Relaxed structures from a DFT study of these cases:
- a single Rh adatom on bare ZrN(100)
- a 2-atom Rh cluster on bare ZrN(100)
- a 3-atom Rh cluster on bare ZrN(100)
- a 4-atom Rh cluster on bare ZrN(100)
- a 5-atom Rh cluster on bare ZrN(100)
- a 6-atom Rh cluster on bare ZrN(100)

They can include metastable forms and reference structures, such as a clean host or a free molecule. Learned potentials proposed many of the starting structures, and made any amorphous part.

A slab (N52Rh6Zr52), relaxed in RPBE with the first 52 atoms held:
110
Lattice="11.6696 0 0 0 11.6696 0 0 0 25.4" pbc="T T F"
N 0 0 2
Zr 2.244 0.449 2
N 4.488 0.898 2
Zr 6.732 1.346 2
N 8.977 1.795 2
Zr 11.221 2.244 2
N 1.795 2.693 2
Zr 4.04 3.142 2
N 6.284 3.591 2
Zr 8.528 4.04 2
N 10.772 4.488 2
Zr 1.346 4.937 2
N 3.591 5.386 2
Zr 5.835 5.835 2
N 8.079 6.284 2
Zr 10.323 6.732 2
N 0.898 7.181 2
Zr 3.142 7.63 2
N 5.386 8.079 2
Zr 7.63 8.528 2
N 9.874 8.977 2
Zr 0.449 9.425 2
N 2.693 9.874 2
Zr 4.937 10.323 2
N 7.181 10.772 2
Zr 9.425 11.221 2
Zr 0 0 4.289
N 2.244 0.449 4.289
Zr 4.488 0.898 4.289
N 6.732 1.346 4.289
Zr 8.977 1.795 4.289
N 11.221 2.244 4.289
Zr 1.795 2.693 4.289
N 4.04 3.142 4.289
Zr 6.284 3.591 4.289
N 8.528 4.04 4.289
Zr 10.772 4.488 4.289
N 1.346 4.937 4.289
Zr 3.591 5.386 4.289
N 5.835 5.835 4.289
Zr 8.079 6.284 4.289
N 10.323 6.732 4.289
Zr 0.898 7.181 4.289
N 3.142 7.63 4.289
Zr 5.386 8.079 4.289
N 7.63 8.528 4.289
Zr 9.874 8.977 4.289
N 0.449 9.425 4.289
Zr 2.693 9.874 4.289
N 4.937 10.323 4.289
Zr 7.181 10.772 4.289
N 9.425 11.221 4.289
Zr 2.251 0.452 6.593
Zr 6.732 1.336 6.602
Zr 11.213 2.248 6.598
Zr 4.038 3.145 6.594
N 6.282 3.592 6.637
Zr 8.528 4.037 6.601
Zr 1.351 4.938 6.596
Zr 5.834 5.846 6.603
Zr 10.319 6.727 6.6
N 0.901 7.173 6.644
Zr 3.152 7.627 6.603
Zr 7.623 8.526 6.605
N 9.865 8.977 6.638
Zr 0.449 9.421 6.629
Zr 4.948 10.33 6.61
Zr 9.425 11.228 6.587
N 0.004 0.006 6.65
N 4.483 0.895 6.694
N 8.983 1.793 6.712
N 1.789 2.692 6.704
N 10.775 4.489 6.702
N 3.584 5.391 6.713
N 8.079 6.288 6.714
N 5.385 8.086 6.72
N 2.702 9.874 6.688
N 7.19 10.764 6.705
N 3.984 3.126 8.749
N 6.748 1.296 8.757
N 8.576 4.051 8.755
N 5.816 5.9 8.759
Zr 0.882 7.198 8.831
Zr 9.915 8.975 8.823
N 4.898 10.289 8.799
Zr 0.004 11.648 8.832
N 2.232 0.443 8.932
Zr 1.786 2.693 8.933
Zr 6.277 3.594 8.926
Zr 10.77 4.497 8.934
N 3.127 7.621 8.945
N 7.655 8.533 8.928
Zr 2.655 9.86 8.895
Zr 4.457 0.898 9.034
Zr 9.002 1.791 9.031
N 11.236 2.233 8.967
N 1.329 4.949 8.964
Zr 3.57 5.39 9.03
Zr 8.095 6.301 9.023
N 10.318 6.742 8.976
Zr 5.378 8.076 9.021
N 0.454 9.427 9.04
Zr 7.23 10.779 9.004
N 9.436 11.217 8.958
Rh 4.314 3.222 10.747
Rh 5.915 5.561 10.749
Rh 6.681 1.596 10.772
Rh 8.225 3.925 10.755
Rh 5.19 10.613 10.757
Rh 6.297 3.549 12.495

A slab (N52Rh6Zr52), relaxed in PBEsol with the first 52 atoms held:
110
Lattice="11.6696 0 0 0 11.6696 0 0 0 25.4" pbc="T T F"
N 0 0 2
Zr 2.244 0.449 2
N 4.488 0.898 2
Zr 6.732 1.346 2
N 8.977 1.795 2
Zr 11.221 2.244 2
N 1.795 2.693 2
Zr 4.04 3.142 2
N 6.284 3.591 2
Zr 8.528 4.04 2
N 10.772 4.488 2
Zr 1.346 4.937 2
N 3.591 5.386 2
Zr 5.835 5.835 2
N 8.079 6.284 2
Zr 10.323 6.732 2
N 0.898 7.181 2
Zr 3.142 7.63 2
N 5.386 8.079 2
Zr 7.63 8.528 2
N 9.874 8.977 2
Zr 0.449 9.425 2
N 2.693 9.874 2
Zr 4.937 10.323 2
N 7.181 10.772 2
Zr 9.425 11.221 2
Zr 0 0 4.289
N 2.244 0.449 4.289
Zr 4.488 0.898 4.289
N 6.732 1.346 4.289
Zr 8.977 1.795 4.289
N 11.221 2.244 4.289
Zr 1.795 2.693 4.289
N 4.04 3.142 4.289
Zr 6.284 3.591 4.289
N 8.528 4.04 4.289
Zr 10.772 4.488 4.289
N 1.346 4.937 4.289
Zr 3.591 5.386 4.289
N 5.835 5.835 4.289
Zr 8.079 6.284 4.289
N 10.323 6.732 4.289
Zr 0.898 7.181 4.289
N 3.142 7.63 4.289
Zr 5.386 8.079 4.289
N 7.63 8.528 4.289
Zr 9.874 8.977 4.289
N 0.449 9.425 4.289
Zr 2.693 9.874 4.289
N 4.937 10.323 4.289
Zr 7.181 10.772 4.289
N 9.425 11.221 4.289
Zr 2.249 0.451 6.538
Zr 6.731 1.333 6.548
Zr 11.214 2.248 6.543
Zr 4.035 3.147 6.539
Zr 8.529 4.037 6.548
Zr 1.35 4.939 6.543
Zr 10.32 6.726 6.546
Zr 3.151 7.629 6.549
Zr 7.622 8.525 6.549
Zr 9.427 11.227 6.533
N 0.004 0.004 6.591
N 4.479 0.895 6.622
N 8.985 1.793 6.643
N 1.787 2.693 6.634
N 6.282 3.593 6.563
N 10.777 4.488 6.633
N 3.583 5.393 6.645
Zr 5.834 5.847 6.551
N 8.081 6.288 6.647
N 0.901 7.175 6.588
N 9.869 8.976 6.583
Zr 0.451 9.42 6.559
N 2.698 9.875 6.622
Zr 4.947 10.33 6.563
N 7.192 10.762 6.634
N 5.385 8.086 6.653
N 6.756 1.297 8.664
N 3.972 3.127 8.655
N 8.585 4.051 8.665
N 5.816 5.906 8.668
Zr 0.885 7.194 8.733
Zr 9.91 8.971 8.726
N 4.887 10.277 8.717
Zr 0.004 11.651 8.732
N 2.229 0.443 8.826
Zr 1.785 2.694 8.816
Zr 6.275 3.592 8.79
Zr 10.771 4.495 8.816
N 3.126 7.624 8.844
N 7.658 8.532 8.825
Zr 2.655 9.86 8.785
N 9.438 11.215 8.846
Zr 4.447 0.906 8.891
Zr 9.007 1.79 8.897
N 11.236 2.232 8.854
N 1.33 4.95 8.852
Zr 3.569 5.391 8.9
Zr 8.095 6.299 8.893
N 10.318 6.739 8.865
Zr 5.379 8.076 8.888
N 0.452 9.426 8.903
Zr 7.241 10.778 8.875
Rh 6.651 1.603 10.619
Rh 4.36 3.222 10.591
Rh 8.172 3.883 10.602
Rh 5.926 5.504 10.594
Rh 5.256 10.736 10.592
Rh 6.287 3.532 12.276
